Relaxed structures: amorphous Ge15As7Se78

A learned potential made each cell by melting and quenching, and DFT then relaxed it at 0 K.

A cell of the glass, with its volume free (As6Ge15Se76), relaxed in r2SCAN+rVV10:
97
Lattice="14.4674 0 0 0 14.4674 0 0 0 14.4674" pbc="T T T"
Se 8.598 7.268 0.08
Ge 3.005 13.657 0.284
Se 0.638 13.587 0.402
Se 12.56 8.636 0.581
As 4.03 4.57 0.829
Ge 9.341 11.819 1.115
Ge 0.363 8.464 1.31
Se 8.326 14.011 1.298
Se 0.333 2.764 1.625
Se 7.253 10.793 1.617
Se 4.974 8.066 1.711
Ge 7.319 8.431 1.727
Se 8.534 3.758 1.811
Ge 9.253 6.041 1.999
Se 1.149 6.312 2.015
Se 5.493 1.177 2.061
Se 11.416 1.167 2.132
Se 11.604 5.894 2.414
Se 4.103 13.745 2.414
Se 0.603 10.526 2.496
Se 5.078 5.858 2.563
Se 11.39 9.211 2.559
Se 2.917 10.784 2.648
Se 11.207 11.562 2.627
Se 4.161 2.992 2.723
Ge 13.53 1.447 3.207
Ge 10.108 2.753 3.335
Se 8.267 7.411 3.673
Se 0.257 13.906 3.696
Se 0.762 5.825 4.246
Se 11.109 4.677 4.363
Se 9.596 13.922 4.637
Se 8.83 1.704 5.03
Se 2.985 10.39 5.028
Se 2.854 6.543 5.183
Se 13.126 2.473 5.338
Se 13.297 13.068 5.388
Se 5.091 9.357 5.459
Se 5.11 1.866 5.578
Se 5.833 12.9 5.84
Se 11.808 7.493 6.06
Se 10.573 9.579 6.082
Se 9.254 12.831 6.633
Ge 13.587 0.55 6.691
Se 2.304 13.453 6.722
Se 8.02 5.971 6.751
Se 4.716 3.573 7.149
Ge 5.31 11.013 7.217
As 5.24 0.231 7.339
Se 1.383 1.031 7.362
Ge 2.02 6.728 7.39
Se 1.034 4.583 7.524
Se 7.298 8.072 7.473
Se 0.457 8.561 7.625
Se 11.364 12.583 7.786
Se 9.241 9.395 7.962
Se 7.461 0.94 8.14
Se 11.979 4.634 8.325
As 11.445 6.983 8.347
Se 3.248 10.388 8.273
Se 12.044 0.249 8.521
Ge 6.561 3.077 8.596
Se 8.423 4.608 8.627
Se 4.078 6.794 8.593
Ge 2.448 12.527 8.897
Se 6.827 11.333 9.084
Se 13.476 7.997 9.346
As 14.086 4.81 9.451
Se 14.08 2.414 9.949
Se 0.322 12.322 9.98
Se 4.068 13.548 10.376
As 3.063 7.381 10.702
Se 5.82 2.63 10.798
Se 5.253 11.58 10.812
Se 6.509 6.479 10.94
Se 9.115 13.086 10.915
Se 10.114 2.425 10.986
Se 0.947 10.314 11.029
Ge 12.431 2.695 11.64
Se 2.913 5.213 11.737
Ge 5.241 4.653 11.842
Se 5.081 8.121 11.797
Se 9.07 10.962 11.893
Se 9.333 4.39 12.059
Se 7.558 14.295 12.165
Se 1.818 1.739 12.448
Se 12.771 4.79 12.701
Se 12.578 0.88 13.134
As 1.192 10.82 13.389
Se 1.606 8.457 13.731
Se 10.58 11.205 13.651
Se 8.932 0.717 13.833
Se 3.705 1.268 13.779
Se 3.501 11.517 13.765
Se 10.745 4.38 13.911
Se 5.987 4.06 14.022
Ge 0.206 1.33 14.161

A cell of the glass, with its volume free (As8Ge15Se79), relaxed in r2SCAN+rVV10:
102
Lattice="14.6246 0 0 0 14.6246 0 0 0 14.6246" pbc="T T T"
Se 1.304 4.003 0.236
Se 6.4 12.1 0.192
Se 7.514 3.133 0.436
Se 14.55 10.067 0.365
Ge 1.641 0.558 0.475
Se 10.909 1.657 0.486
Ge 5.931 9.799 0.562
Se 3.7 1.684 1.021
Se 3.61 9.439 0.967
Se 8.578 1.321 1.322
Se 12.382 4.86 1.301
Se 11.931 8.231 1.439
Se 12.442 10.54 1.368
Se 11.094 13.433 1.931
Se 0.207 0.355 2.339
Se 9.263 11.867 2.341
Se 7.218 9.124 2.433
Se 4.504 12.937 2.585
Se 4.383 6.258 2.685
Ge 3.417 10.838 2.881
Se 1.088 11.238 3.115
Se 14.505 5.555 3.728
Ge 5.505 8.096 3.686
Se 6.501 3.481 3.765
Se 10.278 3.953 3.809
Se 10.033 6.28 3.805
Ge 1.281 13.487 3.868
Se 11.392 14.427 3.993
Se 1.387 7.295 4.164
Se 2.515 2.97 4.504
Se 9.769 11.15 4.488
Se 3.537 13.798 4.542
As 5.063 5.167 4.785
Se 4.07 9.632 4.811
As 12.719 8.96 5.08
Se 12.657 12.734 5.115
Ge 8.376 3.499 5.22
Ge 0.511 3.931 5.345
Se 6.607 6.961 5.406
Se 13.293 2.423 5.504
Se 8.803 12.986 5.638
Se 11.017 7.27 5.701
Se 0.313 8.464 5.909
Se 0.022 13.738 5.861
Se 8.523 1.476 6.514
Se 3.261 1.973 6.501
Se 11.923 3.821 6.806
Se 8.31 4.995 7.082
Se 12.188 9.84 7.247
Se 8.098 9.661 7.335
Se 3.479 7.217 7.423
Ge 7.566 11.994 7.412
Se 0.863 4.901 7.469
Se 5.18 11.953 7.521
Ge 2.84 3.737 8.072
Se 11.959 0.235 8.152
Ge 8.27 2.968 8.334
Se 4.63 5.294 8.268
As 13.473 8.269 8.657
Se 4.803 13.946 8.674
Ge 11.883 2.507 8.791
As 0.514 1.607 9.019
Se 4.125 8.763 9.012
Se 8.39 13.444 9.092
Se 0.371 10.029 9.289
As 9.998 7.426 9.405
Se 6.19 2.566 9.468
Se 8.371 9.227 9.65
Se 9.915 2.986 10.031
Se 0.625 14.033 10.041
Se 2.491 2.503 10.071
Ge 2.069 8.652 10.2
Se 11.882 11.838 10.197
Ge 12.869 13.987 10.178
Se 13.566 2.923 10.392
As 6.433 13.763 10.445
Se 1.176 6.489 10.53
Se 11.902 8.384 10.52
Se 7.157 6.068 10.708
Se 6.02 11.471 11.064
Ge 6.551 3.868 11.487
Se 9.377 6.362 11.473
Se 12.336 0.48 12.216
Se 2.665 9.248 12.433
Se 3.399 14.576 12.418
As 11.098 11.69 12.472
Se 4.311 6.447 12.593
Se 9.292 13.333 12.674
Se 8.108 2.599 12.755
Se 4.589 4.074 12.846
As 1.972 6.941 12.825
Ge 7.634 11.652 12.818
Se 13.72 9.215 12.99
Se 8.689 9.561 13.178
Se 6.561 8.505 13.283
Se 12.754 13.13 13.434
Se 0.458 2.085 13.701
Se 5.031 0.83 13.85
Se 11.84 7.85 13.78
Se 2.176 13.204 13.882
Se 10.959 3.812 14.337
Se 14.13 5.467 14.485

A cell of the glass, with its volume free (As6Ge15Se77), relaxed in r2SCAN+rVV10:
98
Lattice="14.3837 0 0 0 14.3837 0 0 0 14.3837" pbc="T T T"
Se 7.951 12.181 0.001
Ge 12.767 8.627 0.46
Se 0.617 9.464 0.546
Ge 6.956 14.2 0.717
Se 2.836 4.176 0.796
As 9.515 9.211 0.775
As 10.726 5.506 0.925
Se 4.583 14 0.934
Se 10.483 1.974 1.126
Se 11.467 10.528 1.111
Se 6.391 8.929 1.37
Se 0.701 4.553 1.624
Se 8.618 6.443 1.847
As 7.894 10.736 1.944
Se 7.117 4.66 1.955
Se 4.148 9.472 1.964
Se 12.328 6.914 2.072
Se 3.448 7.285 2.31
Se 4.306 1.418 2.44
Se 11.088 3.771 2.544
Se 13.879 12.437 2.607
Se 1.617 13.412 2.637
Se 7.885 0.543 2.789
Se 0.393 2.69 3.092
Ge 5.769 0.284 3.919
Se 5.278 12.339 3.943
Se 12.913 13.938 4.145
Se 7.075 4.031 4.225
Se 0.669 6.413 4.545
Se 2.046 2.895 4.683
Ge 2.969 7.203 4.668
Se 13.324 9.892 4.698
Se 2.023 12.97 4.896
Se 10.002 8.226 5.245
Se 10.337 1.551 5.369
Se 6.397 5.922 5.441
Se 3.119 9.445 5.37
Se 6.988 9.893 5.694
Se 12.337 2.736 5.762
Se 11.555 6.537 5.839
Ge 13.613 7.803 5.772
Se 10.316 12.1 5.916
As 0.199 14.15 5.936
Se 4.121 5.575 6.007
Ge 11.384 10 6.048
Se 5.615 1.077 6.126
Ge 5.911 11.959 6.202
Se 1.147 4.107 6.57
Se 9.064 2.734 6.948
Se 7.166 13.866 6.975
Se 6.29 8.599 7.486
As 3.896 9.163 7.622
Se 14.252 12.384 7.609
Se 4.18 11.557 7.803
Se 12.734 1.816 7.903
Se 14.127 8.541 8.004
Se 9.328 11.726 8.038
Se 1.971 2.543 8.209
Se 11.95 9.443 8.344
Ge 10.544 2.2 8.761
Se 1.215 13.35 9.24
Se 8.666 5.248 9.323
Se 10.892 12.808 9.446
Se 13.632 5.945 9.541
Se 1.611 6.279 9.511
Se 6.768 1.984 9.644
Se 5.118 5.565 9.675
Ge 1.657 3.959 10.122
Se 9.932 0.392 10.232
Se 10.466 4.08 10.272
Se 0.035 0.672 10.404
Ge 6.911 4.175 10.496
Se 5.161 9.205 10.577
Se 6.87 12.705 10.924
Se 13.897 4.086 11.127
Se 1.438 9.9 11.136
As 4.523 12.223 11.255
Ge 6.289 0.547 11.49
Ge 5.267 7.047 11.534
Se 3.951 0.138 11.607
Se 3.475 3.541 11.645
Se 12.597 11.282 12.026
Se 10.298 7.524 12.349
Ge 3.456 9.384 12.259
Se 12.637 7.871 12.58
Ge 13.949 14.327 12.64
Se 7.295 6.732 12.704
Se 9.163 9.549 12.762
Se 7.015 4.39 12.868
Ge 0.356 10.907 12.997
Se 3.464 7.172 13.094
Se 11.913 13.238 13.123
Se 7.571 1.344 13.346
Se 11.59 2.412 13.517
Se 4.313 11.205 13.515
Se 1.353 13.009 13.482
Se 2.801 2.423 13.597
Se 13.9 2.004 13.846

A cell of the glass, with its volume free (As8Ge15Se79), relaxed in r2SCAN+rVV10:
102
Lattice="14.6599 0 0 0 14.6599 0 0 0 14.6599" pbc="T T T"
Ge 3.804 11.009 0.219
Se 12.29 4.311 0.436
Se 5.458 9.312 0.441
Se 4.497 13.258 0.486
Se 12.546 14.605 1.414
Se 13.188 7.833 1.713
Se 11.043 11.165 1.822
Se 6.163 3.777 1.934
Se 9.358 7.519 1.96
Se 8.036 13.528 2.018
Se 1.237 14.508 2.121
Se 2.425 10.809 2.193
Ge 3.114 13.079 2.418
Ge 11.205 8.926 2.531
Se 0.585 3.974 2.612
As 13.985 13.051 2.556
Se 5.806 1.707 2.984
Se 8.049 0.871 3.192
Se 5.622 11.047 3.41
Se 2.498 4.789 3.642
Se 5.992 5.466 3.551
Se 7.91 11.739 3.554
Se 14.439 2.237 4.021
Se 10.924 13.943 4.34
Se 4.272 13.819 4.387
Se 8.145 5.778 4.462
Se 2.696 0.99 4.699
Se 13.282 13.849 4.797
Se 1.131 6.302 4.929
Se 11.662 6.672 4.903
Se 11.356 9.087 4.877
Se 11.516 3.591 5.468
Se 4.615 8.437 5.505
Se 0.722 9.681 5.547
Se 4.548 10.835 5.493
As 13.857 3.525 6
Ge 2.336 8.007 6.037
Se 7.505 2.414 6.197
Se 4.021 2.136 6.367
Se 7.811 13.335 6.42
Ge 7.614 4.756 6.542
Ge 10.168 13.787 6.609
Ge 11.211 5.48 6.892
Se 1.07 13.089 7.175
Se 2.356 3.482 7.275
Se 7.018 9.077 7.335
Se 5.588 5.576 7.48
Se 13.78 1.691 7.59
Se 11.635 12.178 7.581
Se 9.294 9.476 7.72
Ge 0.908 10.734 7.678
Se 10.498 1.052 7.964
Se 3.196 13.429 8.041
Se 9.237 5.362 8.178
As 8.269 1.786 8.409
Se 2.342 7.778 8.434
Se 7.216 14.277 8.505
Se 12.913 5.738 8.559
Se 2.974 10.05 8.673
Se 13.68 9.782 8.778
Se 1.033 2.363 8.85
As 6.777 7.199 8.861
Se 5.3 2.246 9.801
Ge 9.236 10.667 9.775
Se 10.832 12.422 9.771
Se 12.122 4.054 9.988
Se 2.723 14.532 10.145
Se 4.983 7.796 10.401
Se 7.043 11.16 10.585
Se 13.715 14.19 10.58
Se 4.907 4.403 10.701
As 0.601 12.269 10.653
Se 13.863 10.36 11.094
Se 10.715 5.335 11.482
Se 4.395 13.567 11.477
Se 9.92 9.202 11.562
Ge 5.71 0.889 11.734
As 8.677 2.395 11.741
Se 7.927 0.128 12.026
Se 0.648 4.337 12.019
Se 11.023 1.728 12.064
Se 6.493 7.446 12.158
Ge 7.639 9.541 12.228
Se 13.264 7.078 12.493
Se 13.96 0.446 12.721
Se 1.95 2.493 12.659
Ge 3.973 3.709 12.755
Se 2.695 10.606 12.829
As 1.363 12.62 13.011
Ge 10.835 3.763 13.32
Se 0.753 7.692 13.287
Se 10.578 12.9 13.3
Se 5.356 2.067 13.768
Se 3.642 5.707 13.95
Se 8.596 3.441 13.962
Ge 12.786 13.47 13.993
As 1.208 5.461 14.085
Se 10.659 10.681 14.075
Se 14.159 11.539 14.168
Se 9.932 7.426 14.347
Se 7.492 10.338 14.499
Ge 12.191 6.661 14.59

A cell of the glass, with its volume free (As6Ge15Se77), relaxed in r2SCAN+rVV10:
98
Lattice="14.6085 0 0 0 14.6085 0 0 0 14.6085" pbc="T T T"
As 4.363 5.411 0.016
Se 12.871 10.295 0.162
Se 7.361 1.779 0.261
Se 1.044 3.642 0.405
Se 10.714 1.645 0.552
Se 0.538 12.849 0.553
Ge 13.042 1.123 0.66
Se 6.183 6.83 0.823
Se 2.139 14.506 0.916
Se 8.842 12.938 1.127
Se 14.024 6.551 1.288
Se 10.579 3.72 1.641
Se 6.958 3.553 1.739
Se 13.209 13.581 1.706
Se 4.628 3.763 1.804
Ge 7.693 0.217 2.03
Se 14.301 2.618 2.06
Se 8.284 9.564 2.222
Se 3.538 12.106 2.703
Se 10.832 6.952 2.825
Se 3.514 9.784 2.849
Se 5.515 0.133 2.999
As 8.84 11.683 3.211
Ge 14.193 7.619 3.4
Se 14.328 9.992 3.399
Se 11.197 11.103 3.433
Se 11.07 0.367 3.689
As 5.686 12.455 3.687
Se 8.806 1.036 3.966
Se 7.707 6.571 4.042
As 9.314 8.37 4.067
Se 1.808 1.534 4.196
Se 5.8 7.933 4.337
Ge 1.804 9.468 4.448
Se 1.649 7.085 4.472
Se 12.389 6.597 4.566
Se 1.4 3.773 4.755
Ge 11.072 11.823 5.683
Se 3.603 1.208 5.771
Se 11.414 14.186 5.86
Se 5.326 12.365 6.061
Se 1.27 12.601 6.073
Se 12.353 2.785 6.477
Ge 5.497 7.495 6.646
Se 1.962 10.412 6.638
Se 8.89 11.414 6.552
Ge 3.37 13.6 6.593
Ge 0.017 3.475 6.666
Se 6.234 5.231 6.868
Se 10.057 5.894 7.033
Se 12.883 11.022 6.951
Se 11.979 8.88 7.423
Se 14.138 5.698 7.487
Se 3.235 7.286 7.495
Se 8.763 9.175 7.536
Ge 11.99 4.72 7.807
Se 8.503 2.63 8.014
Se 1.229 2.074 8.171
Se 6.539 9.02 8.2
Se 7.175 14.35 8.749
Ge 9.193 4.721 8.937
Se 3.769 13.671 8.97
Ge 5.63 5.23 9.143
Se 10.859 0.453 9.206
Se 4.629 3.115 9.532
Se 12.873 8.347 9.501
Se 7.921 12.258 9.513
Se 4.12 7.04 9.673
Se 13.436 12.663 9.826
Se 2.23 12.186 9.933
As 8.702 1.216 9.953
Se 14.471 2.717 9.975
Se 11.27 4.434 10.067
Se 0.662 4.894 10.326
Se 7.627 5.764 10.348
Se 11.417 13.276 10.731
Se 6.332 11.266 10.92
Se 0.751 13.535 11.119
Ge 11.85 9.232 11.501
Se 9.459 9.394 11.455
Ge 3.816 3.493 11.718
Se 3.247 1.28 12.342
Se 2.029 4.955 12.266
Se 2.604 9.775 12.418
Se 12.834 7.273 12.514
Se 13.06 11.041 12.511
Se 5.658 4.403 12.895
As 7.164 12.113 12.974
Se 13.905 1.097 13.066
Se 9.007 5.292 13.283
Se 9.2 10.786 13.374
Se 7.721 7.243 13.739
Se 3.562 11.49 13.695
Ge 1.491 1.549 13.917
Se 1.823 8.273 14.06
Ge 14.061 8.307 14.276
Se 5.691 10.696 14.319
Se 10.988 5.241 14.495

A cell of the glass, with its volume free (As8Ge15Se79), relaxed in r2SCAN+rVV10:
102
Lattice="14.4566 0 0 0 14.4566 0 0 0 14.4566" pbc="T T T"
Se 9.287 9.53 0.212
Se 10.776 2.601 0.464
Se 6.476 10.515 0.481
Ge 3.456 13.771 0.892
Se 2.513 2.848 0.969
Se 12.136 12.291 1.376
Se 5.672 5.993 1.46
Se 9.416 5.055 1.85
Se 1.256 13.824 1.815
Se 1.476 8.874 2.489
Se 5.732 9.276 2.464
Se 5.222 13.569 2.45
Ge 11.598 2.496 2.704
As 10.404 11.177 2.685
Ge 7.209 4.729 2.755
Se 6.802 2.377 2.858
Se 13.094 4.373 2.962
Se 10.414 6.889 3.002
Se 9.021 13.194 3.046
Se 2.779 5.618 3.337
Se 12.442 0.386 3.465
Se 4.586 2.739 3.509
Se 0.191 10.434 3.524
Se 4.206 12.02 4.022
Se 0.784 2.451 4.149
Se 2.954 7.803 4.101
Se 7.156 9.666 4.159
Se 9.939 2.668 4.367
Se 12.698 9.234 4.359
Se 2.232 0.635 4.706
Se 6.81 5.739 4.915
Se 11.426 11.137 4.876
Ge 1.668 4.496 5.131
Se 10.761 6.296 5.21
As 12.582 4.613 5.324
Se 5.983 11.588 5.339
Se 9.331 13.527 5.317
As 11.067 0.79 5.408
Se 0.525 13.766 5.827
Ge 4.95 2.866 5.869
Se 0.009 6.009 5.935
Se 7.057 3.902 6.343
Se 2.212 10.426 6.327
Se 5.157 0.581 6.609
Se 3.133 3.989 6.931
Se 8.34 10.816 7.431
Se 1.648 12.542 7.384
Se 4.972 8.138 7.5
Se 9.663 8.906 7.631
As 12.937 1.859 7.79
Se 12.834 11.026 7.955
Se 6.853 0.713 8.242
Se 10.67 2.74 8.151
Ge 3.577 9.92 8.225
Se 11.595 13.001 8.312
Se 11.421 6.161 8.356
Se 1.524 7.24 9.022
Se 12.789 7.919 9.129
Se 4.943 11.677 9.085
Se 3.064 0.594 9.192
As 11.232 9.787 9.285
Ge 6.916 10.339 9.321
Se 12.987 0.087 9.432
Se 13.966 3.32 9.46
Se 6.269 8.053 9.46
Ge 11.785 4.191 9.656
Se 3.24 5.858 9.816
Ge 5.267 0.996 10.038
Se 2.082 9.304 10.003
Se 5.1 3.273 10.657
Se 1.262 12.295 10.824
Se 9.593 0.376 11.004
Se 9.524 7.587 11.146
Se 8.256 11.053 11.147
Se 1.975 0.092 11.219
As 7.387 3.769 11.293
Se 10.695 4.07 11.762
Se 1.868 3.134 11.92
Ge 2.2 5.493 11.906
Se 5.709 13.957 11.852
Se 14.406 6.228 11.983
Se 11.871 12.022 12.063
Se 6.782 5.774 12.442
Ge 7.778 0.423 12.537
Se 10.938 6.274 12.547
Ge 8.28 9.109 12.54
Ge 10.657 13.87 12.946
Ge 1.429 11.832 13.155
Se 5.988 8.895 13.276
Se 7.572 2.617 13.412
Se 0.231 9.848 13.646
Se 3.331 6.442 13.75
Se 12.175 1.047 13.86
As 0.556 2.926 13.867
As 5.08 4.779 13.927
Ge 12.54 10.822 14.019
Se 3.608 11.753 14.039
Se 14.172 5.244 14.13
Se 0.34 13.721 14.084
Se 3.896 1.404 14.217
Se 8.679 13.454 14.214
Se 11.505 8.717 14.31
